Relaxed crystal structures

NiZn10Si9P20 (I-4), relaxed in r2SCAN:
{"group": "I-4", "cell": {"a": 11.989, "c": 10.48}, "sites": [["Zn", "2a", 0, 0, 0], ["Zn", "8g", 0.4015, 0.7971, -0.0025], ["Zn", "2d", 0, 0.5, 0.75], ["Zn", "8g", 0.099, 0.1993, 0.2502], ["Ni", "2b", 0, 0, 0.5], ["Si", "8g", 0.3997, 0.8003, 0.4996], ["Si", "8g", 0.1013, 0.1994, 0.7504], ["Si", "2c", 0, 0.5, 0.25], ["P", "8g", 0.1569, 0.0463, 0.1249], ["P", "8g", 0.556, 0.8462, 0.125], ["P", "8g", 0.9561, 0.6467, 0.1249], ["P", "8g", 0.3609, 0.4474, 0.125], ["P", "8g", 0.7552, 0.2482, 0.1237]]}

ZnSi7P2 (I-4m2), relaxed in r2SCAN:
{"group": "I-4m2", "cell": {"a": 3.811, "c": 27.146}, "sites": [["Zn", "2a", 0, 0, 0], ["P", "4f", 0, 0.5, 0.0505], ["Si", "4e", 0, 0, 0.4011], ["Si", "4f", 0, 0.5, 0.8509], ["Si", "4e", 0, 0, 0.1995], ["Si", "2c", 0, 0.5, 0.25]]}

NiZn15Si16P32 (P2), relaxed in r2SCAN:
{"group": "P2", "cell": {"a": 10.739, "b": 10.438, "c": 12.039, "beta": 116.74}, "sites": [["Ni", "1a", 0, -0.0126, 0], ["Zn", "1c", 0.5, -0.0001, 0], ["Zn", "2e", 0.2521, 0.0006, 0.5008], ["Zn", "2e", 0.3741, 0.4998, 0.2495], ["Zn", "2e", 0.8747, 0.4997, 0.2498], ["Zn", "2e", 0.124, 0.2469, 0.2474], ["Zn", "2e", 0.624, 0.2507, 0.2498], ["Zn", "2e", 0.2478, 0.752, -0.0007], ["Zn", "1d", 0.5, 0.7494, 0.5], ["Zn", "1b", 0, 0.7498, 0.5], ["Si", "1a", 0, 0.5, 0], ["Si", "1c", 0.5, 0.4995, 0], ["Si", "2e", 0.2493, 0.4997, 0.4988], ["Si", "2e", 0.3708, -0.0006, 0.2475], ["Si", "2e", 0.8744, 0.0006, 0.2522], ["Si", "2e", 0.1239, 0.7515, 0.2495], ["Si", "2e", 0.6246, 0.7497, 0.2503], ["Si", "2e", 0.2473, 0.2472, -0.0009], ["Si", "1d", 0.5, 0.2498, 0.5], ["Si", "1b", 0, 0.2505, 0.5], ["P", "2e", 0.1846, 0.1178, 0.1175], ["P", "2e", 0.6957, 0.1254, 0.1259], ["P", "2e", 0.4493, 0.1254, 0.6273], ["P", "2e", 0.9451, 0.1255, 0.6241], ["P", "2e", 0.057, 0.8822, 0.8659], ["P", "2e", 0.5588, 0.8751, 0.8668], ["P", "2e", 0.3085, 0.875, 0.3668], ["P", "2e", 0.8076, 0.8749, 0.3678], ["P", "2e", 0.5707, 0.6242, 0.3752], ["P", "2e", 0.07, 0.6256, 0.3742], ["P", "2e", 0.8215, 0.6262, 0.8751], ["P", "2e", 0.3205, 0.6259, 0.8749], ["P", "2e", 0.4314, 0.3742, 0.116], ["P", "2e", 0.9337, 0.3753, 0.117], ["P", "2e", 0.6844, 0.3737, 0.6178], ["P", "2e", 0.1836, 0.3755, 0.6165]]}

Ni2Zn14Si17P31 (P2), relaxed in r2SCAN:
{"group": "P2", "cell": {"a": 10.752, "b": 10.641, "c": 10.459, "beta": 90.4}, "sites": [["Ni", "2e", 0.1281, -0.0099, 0.1333], ["Zn", "2e", 0.6245, -0.0008, 0.1256], ["Zn", "2e", 0.1228, 0.4964, 0.1236], ["Zn", "2e", 0.6255, 0.4989, 0.1247], ["Zn", "2e", 0.1249, 0.2482, 0.3731], ["Zn", "2e", 0.6219, 0.2523, 0.3776], ["Zn", "2e", 0.1245, 0.7529, 0.3695], ["Zn", "2e", 0.6252, 0.7496, 0.3755], ["Si", "1a", 0, 0.094, 0], ["Si", "2e", 0.1261, -0.0005, 0.6235], ["Si", "2e", 0.6275, 0.0005, 0.6271], ["Si", "2e", 0.1253, 0.4997, 0.6255], ["Si", "2e", 0.6258, 0.501, 0.6263], ["Si", "2e", 0.1269, 0.2369, 0.8725], ["Si", "2e", 0.6268, 0.2485, 0.8764], ["Si", "2e", 0.1256, 0.7522, 0.8776], ["Si", "2e", 0.6268, 0.7529, 0.8756], ["P", "1a", 0, 0.634, 0], ["P", "1c", 0.5, 0.1326, 0], ["P", "1c", 0.5, 0.6357, 0], ["P", "2e", 0.2452, 0.876, 0.0037], ["P", "2e", 0.2468, 0.3627, -0.0023], ["P", "2e", 0.2498, 0.3835, 0.4985], ["P", "2e", 0.2496, 0.8818, 0.4982], ["P", "1b", 0, 0.117, 0.5], ["P", "1b", 0, 0.6199, 0.5], ["P", "1d", 0.5, 0.1166, 0.5], ["P", "1d", 0.5, 0.6171, 0.5], ["P", "2e", 0.9898, 0.3712, 0.2485], ["P", "2e", 0.9914, 0.8833, 0.2415], ["P", "2e", 0.49, 0.375, 0.2489], ["P", "2e", 0.4913, 0.8749, 0.2508], ["P", "2e", 0.2513, 0.1211, 0.2416], ["P", "2e", 0.2566, 0.6248, 0.247], ["P", "2e", 0.7524, 0.1239, 0.2564], ["P", "2e", 0.7583, 0.6265, 0.2489]]}

Ni2Zn14Si17P31 (P2), relaxed in r2SCANh:
{"group": "P2", "cell": {"a": 10.757, "b": 10.684, "c": 10.433, "beta": 90.39}, "sites": [["Ni", "2e", 0.1262, -0.0083, 0.1344], ["Zn", "2e", 0.6256, -0.0007, 0.1247], ["Zn", "2e", 0.1234, 0.4968, 0.1242], ["Zn", "2e", 0.6248, 0.4989, 0.1248], ["Zn", "2e", 0.1247, 0.2479, 0.3731], ["Zn", "2e", 0.6228, 0.2514, 0.3772], ["Zn", "2e", 0.1244, 0.7515, 0.3708], ["Zn", "2e", 0.6252, 0.7496, 0.3756], ["Si", "1a", 0, 0.1048, 0], ["Si", "2e", 0.1266, -0.0005, 0.6239], ["Si", "2e", 0.6265, -0.0001, 0.6271], ["Si", "2e", 0.1252, 0.4997, 0.6252], ["Si", "2e", 0.6257, 0.5005, 0.626], ["Si", "2e", 0.1264, 0.2405, 0.8727], ["Si", "2e", 0.626, 0.2496, 0.8769], ["Si", "2e", 0.1261, 0.7507, 0.8778], ["Si", "2e", 0.6262, 0.7521, 0.8752], ["P", "1a", 0, 0.6336, 0], ["P", "1c", 0.5, 0.1334, 0], ["P", "1c", 0.5, 0.6361, 0], ["P", "2e", 0.2454, 0.8735, 0.0049], ["P", "2e", 0.248, 0.3639, -0.0021], ["P", "2e", 0.2498, 0.3838, 0.4985], ["P", "2e", 0.2498, 0.8826, 0.498], ["P", "1b", 0, 0.1156, 0.5], ["P", "1b", 0, 0.6186, 0.5], ["P", "1d", 0.5, 0.1161, 0.5], ["P", "1d", 0.5, 0.6162, 0.5], ["P", "2e", 0.9896, 0.3725, 0.2494], ["P", "2e", 0.9892, 0.8791, 0.2444], ["P", "2e", 0.4899, 0.375, 0.2496], ["P", "2e", 0.4916, 0.875, 0.2502], ["P", "2e", 0.2542, 0.1222, 0.2417], ["P", "2e", 0.2578, 0.6248, 0.2477], ["P", "2e", 0.7539, 0.1246, 0.2552], ["P", "2e", 0.7582, 0.6258, 0.2491]]}

NiZn20Si19P40 (P1), relaxed in r2SCAN:
{"group": "P1", "cell": {"a": 12, "b": 12.01, "c": 10.479, "alpha": 90.05, "beta": 89.86, "gamma": 89.95}, "sites": [["Ni", "1a", 0.299, 0.5989, 0.2561], ["Zn", "1a", 0.4984, 0.5042, 0.0008], ["Zn", "1a", 0.0001, 0, -0.0004], ["Zn", "1a", 0.4003, 0.7986, -0.0015], ["Zn", "1a", 0.7983, 0.5991, 0.0023], ["Zn", "1a", 0.2002, 0.4029, 0.0027], ["Zn", "1a", 0.6004, 0.201, -0.0033], ["Zn", "1a", 0.4985, 0.5008, 0.4984], ["Zn", "1a", 0.9012, 0.2989, 0.5002], ["Zn", "1a", 0.2996, 0.0977, 0.5019], ["Zn", "1a", 0.701, 0.9018, 0.5016], ["Zn", "1a", 0.1005, 0.7006, 0.4957], ["Zn", "1a", 0.1, 0.1985, 0.25], ["Zn", "1a", 0.5008, 0.0017, 0.2476], ["Zn", "1a", 0.8986, 0.8, 0.2498], ["Zn", "1a", 0.7016, 0.402, 0.2517], ["Zn", "1a", 0.5979, 0.7005, 0.7486], ["Zn", "1a", -0.0009, 0.4998, 0.7519], ["Zn", "1a", 0.4022, 0.3001, 0.7485], ["Zn", "1a", 0.7998, 0.1005, 0.7501], ["Zn", "1a", 0.2003, 0.8999, 0.7508], ["Si", "1a", 0.8983, 0.3002, -0.0009], ["Si", "1a", 0.3005, 0.102, 0.0009], ["Si", "1a", 0.7, 0.8986, -0.0011], ["Si", "1a", 0.1022, 0.698, 0.002], ["Si", "1a", 0.0003, 0, 0.5008], ["Si", "1a", 0.3987, 0.7999, 0.498], ["Si", "1a", 0.8002, 0.6002, 0.5001], ["Si", "1a", 0.2017, 0.3999, 0.5001], ["Si", "1a", 0.6, 0.1997, 0.5002], ["Si", "1a", 0.6033, 0.699, 0.2488], ["Si", "1a", 0.0003, 0.4997, 0.2471], ["Si", "1a", 0.3968, 0.3022, 0.2543], ["Si", "1a", 0.7998, 0.1001, 0.249], ["Si", "1a", 0.2018, 0.8981, 0.2501], ["Si", "1a", 0.101, 0.2019, 0.7513], ["Si", "1a", 0.4994, -0.001, 0.7504], ["Si", "1a", 0.9016, 0.7985, 0.7511], ["Si", "1a", 0.3006, 0.6043, 0.7483], ["Si", "1a", 0.6963, 0.3976, 0.7504], ["P", "1a", 0.1574, 0.0446, 0.1244], ["P", "1a", 0.5566, 0.8463, 0.1244], ["P", "1a", 0.9569, 0.6469, 0.1246], ["P", "1a", 0.3483, 0.4537, 0.1404], ["P", "1a", 0.7557, 0.2473, 0.1255], ["P", "1a", 0.8431, 0.9531, 0.1239], ["P", "1a", 0.4432, 0.1575, 0.1249], ["P", "1a", 0.0426, 0.3515, 0.124], ["P", "1a", 0.6461, 0.5537, 0.1304], ["P", "1a", 0.2477, 0.7449, 0.1321], ["P", "1a", 0.0482, 0.8423, 0.8772], ["P", "1a", 0.8445, 0.4434, 0.8744], ["P", "1a", 0.6468, 0.0419, 0.8747], ["P", "1a", 0.4434, 0.6478, 0.8701], ["P", "1a", 0.2484, 0.246, 0.8763], ["P", "1a", 0.9535, 0.157, 0.8748], ["P", "1a", 0.1541, 0.5567, 0.8742], ["P", "1a", 0.3522, 0.9575, 0.877], ["P", "1a", 0.5521, 0.3535, 0.8732], ["P", "1a", 0.7529, 0.7546, 0.874], ["P", "1a", 0.6559, 0.5465, 0.6242], ["P", "1a", 0.0567, 0.3479, 0.6251], ["P", "1a", 0.456, 0.1449, 0.6243], ["P", "1a", 0.8578, 0.9462, 0.6271], ["P", "1a", 0.2538, 0.7483, 0.6212], ["P", "1a", 0.3432, 0.4547, 0.6253], ["P", "1a", 0.945, 0.652, 0.6239], ["P", "1a", 0.543, 0.8537, 0.6226], ["P", "1a", 0.1432, 0.0535, 0.6271], ["P", "1a", 0.7443, 0.2528, 0.6235], ["P", "1a", 0.5468, 0.3434, 0.3758], ["P", "1a", 0.3476, 0.9439, 0.3735], ["P", "1a", 0.151, 0.5435, 0.3683], ["P", "1a", 0.9467, 0.1425, 0.3747], ["P", "1a", 0.7465, 0.7454, 0.3783], ["P", "1a", 0.4491, 0.6561, 0.3679], ["P", "1a", 0.6534, 0.0566, 0.3745], ["P", "1a", 0.8569, 0.4563, 0.3772], ["P", "1a", 0.0527, 0.8571, 0.3734], ["P", "1a", 0.2517, 0.2536, 0.3784]]}

Ni3Zn18Si19P40 (P1), relaxed in r2SCAN:
{"group": "P1", "cell": {"a": 11.949, "b": 11.965, "c": 10.438, "alpha": 89.67, "beta": 90.11, "gamma": 89.7}, "sites": [["Ni", "1a", 0.3022, 0.5945, 0.2535], ["Ni", "1a", 0.4908, 0.4956, 0.0125], ["Ni", "1a", 0.2013, 0.3975, 0.0012], ["Zn", "1a", 0.0007, -0.0012, -0.0007], ["Zn", "1a", 0.4004, 0.793, 0.0014], ["Zn", "1a", 0.7961, 0.5985, 0.003], ["Zn", "1a", 0.5975, 0.2055, 0.9974], ["Zn", "1a", 0.4973, 0.5013, 0.4969], ["Zn", "1a", 0.8985, 0.2997, 0.4996], ["Zn", "1a", 0.2992, 0.0982, 0.5001], ["Zn", "1a", 0.7002, 0.9002, 0.5024], ["Zn", "1a", 0.103, 0.6977, 0.4987], ["Zn", "1a", 0.1003, 0.1995, 0.2466], ["Zn", "1a", 0.4997, 0.0017, 0.2496], ["Zn", "1a", 0.9003, 0.8, 0.2511], ["Zn", "1a", 0.6978, 0.4023, 0.2472], ["Zn", "1a", 0.5986, 0.6965, 0.7526], ["Zn", "1a", 0.0014, 0.4977, 0.7542], ["Zn", "1a", 0.4006, 0.2979, 0.7499], ["Zn", "1a", 0.7997, 0.1004, 0.7491], ["Zn", "1a", 0.2008, 0.8985, 0.7508], ["Si", "1a", 0.9019, 0.3009, 0.9982], ["Si", "1a", 0.3004, 0.0999, -0.0001], ["Si", "1a", 0.6997, 0.9008, 0], ["Si", "1a", 0.1021, 0.6958, 0.0038], ["Si", "1a", 0.0011, 0.0004, 0.5], ["Si", "1a", 0.3996, 0.797, 0.5009], ["Si", "1a", 0.8012, 0.5996, 0.5], ["Si", "1a", 0.1998, 0.4005, 0.4981], ["Si", "1a", 0.5976, 0.2012, 0.4983], ["Si", "1a", 0.6006, 0.7001, 0.2506], ["Si", "1a", 0.0017, 0.4995, 0.2472], ["Si", "1a", 0.3927, 0.3048, 0.247], ["Si", "1a", 0.799, 0.1009, 0.2489], ["Si", "1a", 0.2025, 0.8957, 0.2505], ["Si", "1a", 0.1019, 0.202, 0.7512], ["Si", "1a", 0.4997, 0.9984, 0.7509], ["Si", "1a", 0.9018, 0.7981, 0.7511], ["Si", "1a", 0.3013, 0.5949, 0.7548], ["Si", "1a", 0.695, 0.3997, 0.7511], ["P", "1a", 0.1577, 0.0435, 0.1247], ["P", "1a", 0.556, 0.8477, 0.1247], ["P", "1a", 0.9548, 0.647, 0.1249], ["P", "1a", 0.3393, 0.4588, 0.12], ["P", "1a", 0.757, 0.2493, 0.1232], ["P", "1a", 0.8436, 0.9539, 0.1249], ["P", "1a", 0.4422, 0.1574, 0.1248], ["P", "1a", 0.0507, 0.3561, 0.1177], ["P", "1a", 0.6348, 0.5558, 0.1214], ["P", "1a", 0.2476, 0.7422, 0.1335], ["P", "1a", 0.0489, 0.8406, 0.8769], ["P", "1a", 0.8441, 0.4442, 0.8744], ["P", "1a", 0.6461, 0.0457, 0.8751], ["P", "1a", 0.4494, 0.6339, 0.8811], ["P", "1a", 0.2474, 0.2481, 0.8798], ["P", "1a", 0.954, 0.1568, 0.8738], ["P", "1a", 0.1557, 0.548, 0.8849], ["P", "1a", 0.3535, 0.9541, 0.8773], ["P", "1a", 0.5463, 0.3661, 0.8765], ["P", "1a", 0.7529, 0.7565, 0.8751], ["P", "1a", 0.6554, 0.547, 0.6224], ["P", "1a", 0.0557, 0.3478, 0.6237], ["P", "1a", 0.4552, 0.1452, 0.6244], ["P", "1a", 0.8579, 0.9465, 0.626], ["P", "1a", 0.2571, 0.7438, 0.6285], ["P", "1a", 0.3431, 0.4514, 0.6243], ["P", "1a", 0.9462, 0.6512, 0.6256], ["P", "1a", 0.5435, 0.851, 0.6268], ["P", "1a", 0.1441, 0.0534, 0.6268], ["P", "1a", 0.7411, 0.2543, 0.6239], ["P", "1a", 0.5432, 0.3453, 0.371], ["P", "1a", 0.3475, 0.9424, 0.3761], ["P", "1a", 0.1526, 0.5448, 0.3665], ["P", "1a", 0.9466, 0.1444, 0.3733], ["P", "1a", 0.747, 0.7448, 0.377], ["P", "1a", 0.4477, 0.6568, 0.3676], ["P", "1a", 0.6529, 0.0571, 0.3754], ["P", "1a", 0.8538, 0.4568, 0.3724], ["P", "1a", 0.0545, 0.8559, 0.3758], ["P", "1a", 0.251, 0.2551, 0.3758]]}
